Relaxed surfaces of YScO2 (R-3m)

Miller indices refer to the conventional cell with roughly a = 3.3 Å, c = 15.9 Å. A slab's termination, or an adsorbate's site, needn't be the most stable one. Unless it was free, the lattice is the bulk crystal's, which may come from another functional.

A (0001) slab (12 O, 6 Sc and 6 Y atoms), relaxed in r2SCAN:
24
Lattice="3.2114 0 0 0 5.5623 0 0 0 32.0726" pbc="T T F"
Y 0 0.319 7.815
O 1.606 4.758 9.269
O 0 1.782 9.417
Sc 0 3.71 10.331
Sc 1.606 0.953 10.58
O 1.606 2.852 11.579
O 0 5.499 11.604
Y 0 1.844 13.235
Y 1.606 4.649 13.247
O 1.606 0.933 14.907
O 0 3.702 14.884
Sc 0 0 16.036
Sc 1.606 2.781 16.036
O 0 1.86 17.189
O 1.606 4.629 17.166
Y 1.606 0.914 18.826
Y 0 3.718 18.838
O 0 0.063 20.469
O 1.606 2.711 20.494
Sc 1.606 4.609 21.493
Sc 0 1.852 21.742
O 0 3.781 22.656
O 1.606 0.805 22.804
Y 0 5.243 24.258

A (10-17) slab (28 O, 14 Sc and 14 Y atoms), relaxed in r2SCAN:
56
Lattice="3.2114 0 0 0 17.1311 0 0 0 28.007" pbc="T T F"
O 1.606 3.746 7.911
Sc 0 5.167 7.854
Y 1.606 10.457 8.444
O 0 11.811 8.36
Y 0 2.141 8.565
O 1.606 0.444 9.238
O 0 8.956 9.268
Sc 1.606 7.401 9.481
Sc 0 16.102 9.572
O 1.606 14.701 9.73
O 0 6.042 9.866
Y 0 12.953 10.276
Y 1.606 4.28 10.387
O 1.606 11.05 10.814
O 0 2.558 11.077
Sc 1.606 1.133 11.29
Sc 0 9.581 11.337
O 1.606 8.152 11.559
O 0 16.803 11.562
Y 1.606 15.02 12.176
Y 0 6.434 12.259
O 0 13.262 12.745
O 1.606 4.667 12.893
Sc 1.606 11.835 12.98
Sc 0 3.209 13.175
O 0 10.389 13.317
O 1.606 1.768 13.381
Y 0 0 14.004
Y 1.606 8.566 14.004
O 1.606 15.363 14.626
O 0 6.742 14.69
Sc 0 13.922 14.832
Sc 1.606 5.296 15.027
O 1.606 12.464 15.114
O 0 3.869 15.262
Y 0 10.697 15.748
Y 1.606 2.111 15.831
O 0 0.328 16.445
O 1.606 8.979 16.448
Sc 0 7.55 16.67
Sc 1.606 15.998 16.717
O 0 14.573 16.93
O 1.606 6.081 17.193
Y 1.606 12.851 17.62
Y 0 4.178 17.731
O 0 11.089 18.141
O 1.606 2.43 18.277
Sc 0 1.029 18.435
Sc 1.606 9.731 18.526
O 0 8.175 18.739
O 1.606 16.687 18.769
Y 0 14.991 19.442
O 0 5.32 19.647
Y 1.606 6.674 19.563
O 1.606 13.385 20.096
Sc 0 11.964 20.153
